Relaxed structures: KNa2Au3As2

In KNa2Au3As2, a fraction x of the As atoms was replaced by P. Every composition used one cell of 8 atoms with 2 of these sites, and the atoms and the lattice relaxed.

KNa2Au3As2 (R-3m), relaxed in SG4 (VASP):
{"group": "R-3m", "cell": {"a": 5.749, "c": 19.604}, "sites": [["As", "6c", 0, 0, 0.2636], ["Au", "9d", 0, 0.5, 0.5], ["K", "3a", 0, 0, 0], ["Na", "6c", 0, 0, 0.4172]]}

KNa2Au3As2 (R-3m), relaxed in r2SCAN (GPAW):
{"group": "R-3m", "cell": {"a": 5.854, "c": 19.57}, "sites": [["As", "6c", 0, 0, 0.2632], ["Au", "9d", 0, 0.5, 0.5], ["K", "3a", 0, 0, 0], ["Na", "6c", 0, 0, 0.4165]]}

KNa2Au3As2 (R-3m), relaxed in r2SCANh (VASP):
{"group": "R-3m", "cell": {"a": 5.821, "c": 19.579}, "sites": [["As", "6c", 0, 0, 0.2625], ["Au", "9d", 0, 0.5, 0.5], ["K", "3a", 0, 0, 0], ["Na", "6c", 0, 0, 0.4158]]}

KNa2Au3As2 (R-3m), relaxed in HSE06 (VASP):
{"group": "R-3m", "cell": {"a": 5.876, "c": 19.654}, "sites": [["As", "6c", 0, 0, 0.2614], ["Au", "9d", 0, 0.5, 0.5], ["K", "3a", 0, 0, 0], ["Na", "6c", 0, 0, 0.4147]]}

KNa2Au3As2 (R-3m), relaxed in LDA (SIESTA):
{"group": "R-3m", "cell": {"a": 5.658, "c": 19.344}, "sites": [["As", "6c", 0, 0, 0.2676], ["Au", "9d", 0, 0.5, 0.5], ["K", "3a", 0, 0, 0], ["Na", "6c", 0, 0, 0.4186]]}

KNa2Au3AsP (R3m), relaxed in SG4 (VASP):
{"group": "R3m", "cell": {"a": 5.768, "c": 19.196}, "sites": [["As", "3a", 0, 0, 0.2632], ["Au", "9b", 0.167, 0.3339, 0.8305], ["K", "3a", 0, 0, 0.9994], ["Na", "3a", 0, 0, 0.4174], ["Na", "3a", 0, 0, 0.5875], ["P", "3a", 0, 0, 0.7409]]}

KNa2Au3AsP (R3m), relaxed in r2SCAN (GPAW):
{"group": "R3m", "cell": {"a": 5.868, "c": 19.179}, "sites": [["As", "3a", 0, 0, 0.2629], ["Au", "9b", 0.167, 0.334, 0.8305], ["K", "3a", 0, 0, 0.9993], ["Na", "3a", 0, 0, 0.4171], ["Na", "3a", 0, 0, 0.5882], ["P", "3a", 0, 0, 0.7409]]}

KNa2Au3AsP (R3m), relaxed in r2SCANh (VASP):
{"group": "R3m", "cell": {"a": 5.835, "c": 19.178}, "sites": [["As", "3a", 0, 0, 0.7379], ["Au", "9b", 0.0005, 0.5003, 0.5029], ["K", "3a", 0, 0, 0.0008], ["Na", "3a", 0, 0, 0.4109], ["Na", "3a", 0, 0, 0.5832], ["P", "3a", 0, 0, 0.2584]]}

KNa2Au3AsP (R3m), relaxed in HSE06 (VASP):
{"group": "R3m", "cell": {"a": 5.887, "c": 19.213}, "sites": [["As", "3a", 0, 0, 0.7389], ["Au", "9b", 0.0002, 0.5001, 0.5027], ["K", "3a", 0, 0, 0.0008], ["Na", "3a", 0, 0, 0.4098], ["Na", "3a", 0, 0, 0.5847], ["P", "3a", 0, 0, 0.2576]]}

KNa2Au3AsP (R3m), relaxed in LDA (SIESTA):
{"group": "R3m", "cell": {"a": 5.685, "c": 18.914}, "sites": [["As", "3a", 0, 0, 0.2672], ["Au", "9b", 0.1671, 0.3343, 0.8304], ["K", "3a", 0, 0, 0.9991], ["Na", "3a", 0, 0, 0.419], ["Na", "3a", 0, 0, 0.5859], ["P", "3a", 0, 0, 0.7375]]}

KNa2Au3P2 (R-3m), relaxed in PBEsol (VASP):
{"group": "R-3m", "cell": {"a": 5.785, "c": 18.76}, "sites": [["Au", "9d", 0, 0.5, 0.5], ["K", "3a", 0, 0, 0], ["Na", "6c", 0, 0, 0.4131], ["P", "6c", 0, 0, 0.259]]}

KNa2Au3P2 (R-3m), relaxed in SG4 (VASP):
{"group": "R-3m", "cell": {"a": 5.776, "c": 18.813}, "sites": [["Au", "9d", 0, 0.5, 0.5], ["K", "3a", 0, 0, 0], ["Na", "6c", 0, 0, 0.413], ["P", "6c", 0, 0, 0.2589]]}

KNa2Au3P2 (R-3m), relaxed in r2SCANh (VASP):
{"group": "R-3m", "cell": {"a": 5.843, "c": 18.785}, "sites": [["Au", "9d", 0, 0.5, 0.5], ["K", "3a", 0, 0, 0], ["Na", "6c", 0, 0, 0.4118], ["P", "6c", 0, 0, 0.2581]]}

KNa2Au3P2 (R-3m), relaxed in HSE06 (VASP):
{"group": "R-3m", "cell": {"a": 5.899, "c": 18.847}, "sites": [["Au", "9d", 0, 0.5, 0.5], ["K", "3a", 0, 0, 0], ["Na", "6c", 0, 0, 0.4107], ["P", "6c", 0, 0, 0.2571]]}

KNa2Au3P2 (R-3m), relaxed in LDA (SIESTA):
{"group": "R-3m", "cell": {"a": 5.704, "c": 18.5}, "sites": [["Au", "9d", 0, 0.5, 0.5], ["K", "3a", 0, 0, 0], ["Na", "6c", 0, 0, 0.4147], ["P", "6c", 0, 0, 0.2623]]}
